Relaxed surfaces of ZrOSe (P4/nmm)

Miller indices refer to the conventional cell with roughly a = 3.7 Å, c = 6.8 Å. A slab's termination, or an adsorbate's site, needn't be the most stable one. Unless it was free, the lattice is the bulk crystal's, which may come from another functional.

A (100) slab (8 O, 8 Se and 8 Zr atoms), relaxed in r2SCAN:
24
Lattice="3.6726 0 0 0 6.6822 0 0 0 27.8543" pbc="T T F"
O 0.918 1.019 6.872
Se 2.754 4.333 7.448
Zr 2.754 1.442 7.611
O 2.754 0.022 9.179
Zr 0.918 5.284 9.318
Se 0.918 2.49 9.478
O 0.918 6.652 11.124
Zr 2.754 1.186 11.169
Se 2.754 4.219 11.197
Se 0.918 2.448 13.02
Zr 0.918 5.451 13.005
O 2.754 6.678 13.006
O 0.918 0.005 14.849
Zr 2.754 1.231 14.85
Se 2.754 4.234 14.834
O 2.754 0.03 16.73
Se 0.918 2.464 16.658
Zr 0.918 5.496 16.685
Se 2.754 4.193 18.376
Zr 2.754 1.399 18.537
O 0.918 6.66 18.676
Zr 0.918 5.241 20.243
Se 0.918 2.349 20.406
O 2.754 5.664 20.982

A (311) slab (18 O, 18 Se and 18 Zr atoms), relaxed in r2SCAN:
54
Lattice="7.625 0 0 -2.3181 10.3306 0 0 0 25.2982" pbc="T T F"
Se 1.092 5.18 6.799
Se 2.78 1.053 7.266
O 6.536 0.38 7.555
O 2.31 7.842 7.876
Zr 2.537 9.738 8.014
Zr 2.057 3.396 8.321
Se -1.644 7.966 8.357
O 0.249 2.562 8.682
Zr 1.015 6.73 8.944
Zr 0.182 0.419 8.991
Se 4.366 4.746 9.388
O 3.737 9.571 9.776
O 1.214 4.655 9.865
Se 0.766 9.452 10.002
Zr -0.6 3.571 10.293
Zr 4.312 7.581 10.519
O 6.753 1.531 10.588
O 2.315 6.797 10.684
Se 2.536 2.01 10.823
Se -0.861 6.303 11.054
Zr 5.144 0.485 11.393
Zr 2.501 4.656 11.645
Se -1.537 9.325 11.865
O 0.368 3.595 12.177
O 3.039 8.824 12.152
Se 4.986 3.307 12.298
Zr 1.042 7.949 12.304
Zr 0.727 1.587 12.995
Se 4.408 6.23 13
O 6.355 0.713 13.146
O 1.401 5.941 13.122
Se 3.306 0.211 13.433
Zr -0.732 4.881 13.653
Zr 4.249 9.052 13.905
Se 2.63 3.234 14.244
Se -0.767 7.527 14.476
O -0.546 2.74 14.614
O 2.641 8.006 14.71
Zr 5.082 1.955 14.779
Zr 2.369 5.966 15.005
Se 1.003 0.085 15.296
O 0.555 4.881 15.433
O 3.339 10.296 15.522
Se 5.028 4.791 15.91
Zr 1.587 9.118 16.307
Zr 0.754 2.807 16.355
O 1.52 6.975 16.616
Se 3.413 1.571 16.941
Zr -0.288 6.141 16.977
Zr 4.539 10.13 17.284
O 7.084 1.694 17.422
O 2.858 9.157 17.744
Se -1.011 8.483 18.033
Se 0.677 4.357 18.499

A (301) slab (18 O, 18 Se and 18 Zr atoms), relaxed in r2SCAN:
54
Lattice="3.6726 0 0 0 20.3804 0 0 0 26.7553" pbc="T T F"
Se 2.754 1.717 7.524
O 0.918 5.074 7.547
Zr 2.754 4.523 8.194
O 0.918 11.651 8.587
Se 2.754 8.285 8.65
O 2.754 19.473 8.951
Zr 0.918 0.452 9.174
Zr 2.754 11.128 9.255
Se 2.754 14.965 9.667
Se 0.918 3.184 9.861
O 2.754 5.659 9.989
Zr 0.918 7.052 10.341
Zr 2.754 18.203 10.523
O 0.918 19.204 10.71
Se 0.918 9.798 10.946
O 2.754 12.307 11.005
Se 2.754 1.241 11.267
Zr 0.918 13.725 11.318
Zr 2.754 4.199 11.754
O 0.918 5.368 11.919
Se 0.918 16.495 11.871
Se 2.754 7.764 12.353
O 2.754 18.93 12.51
Zr 2.754 10.86 12.8
Zr 0.918 20.167 12.807
O 0.918 12.061 12.948
Se 0.918 2.625 13.403
Se 2.754 14.446 13.353
O 2.754 5.011 13.808
Zr 2.754 17.285 13.949
Zr 0.918 6.211 13.955
O 0.918 18.522 14.245
Se 0.918 9.308 14.402
O 2.754 11.703 14.837
Se 2.754 0.576 14.884
Zr 0.918 12.872 15.001
Zr 2.754 3.347 15.437
Se 0.918 15.83 15.488
O 0.918 4.764 15.75
Se 2.754 7.273 15.809
O 2.754 18.248 16.045
Zr 0.918 19.249 16.232
Zr 2.754 10.019 16.414
O 0.918 11.412 16.766
Se 2.754 13.887 16.894
Se 0.918 2.106 17.089
Zr 0.918 5.943 17.5
Zr 2.754 16.619 17.581
O 0.918 17.979 17.804
Se 0.918 8.787 18.105
O 2.754 5.42 18.168
Zr 0.918 12.549 18.561
O 2.754 11.997 19.209
Se 0.918 15.355 19.232

A (201) slab (12 O, 12 Se and 12 Zr atoms), relaxed in r2SCAN:
36
Lattice="3.6726 0 0 0 13.8599 0 0 0 25.1599" pbc="T T F"
O 0.918 12.4 7.041
Se 0.918 4.643 7.574
O 2.754 7.463 7.789
Zr 2.754 12.188 7.849
Se 2.754 0.993 8.439
Zr 0.918 7.384 8.585
Se 0.918 10.232 9.069
Zr 2.754 4.595 9.578
O 2.754 12.542 9.934
O 0.918 5.852 10.055
Zr 0.918 0.018 10.283
Se 0.918 2.843 10.762
Se 2.754 8.121 10.754
Zr 2.754 10.946 11.365
O 2.754 5.25 11.718
O 0.918 12.112 11.69
Zr 0.918 6.44 12.119
Se 2.754 0.704 12.253
Se 0.918 9.263 12.907
Zr 2.754 3.527 13.041
O 0.918 4.717 13.442
O 2.754 11.715 13.47
Zr 0.918 12.881 13.795
Se 0.918 1.847 14.406
Se 2.754 7.124 14.398
Zr 2.754 9.949 14.877
O 2.754 4.115 15.104
O 0.918 11.285 15.226
Zr 0.918 5.372 15.582
Se 2.754 13.595 16.091
Zr 2.754 2.583 16.575
Se 0.918 8.975 16.721
Zr 0.918 11.639 17.311
O 0.918 2.504 17.371
Se 2.754 5.325 17.586
O 2.754 11.427 18.119
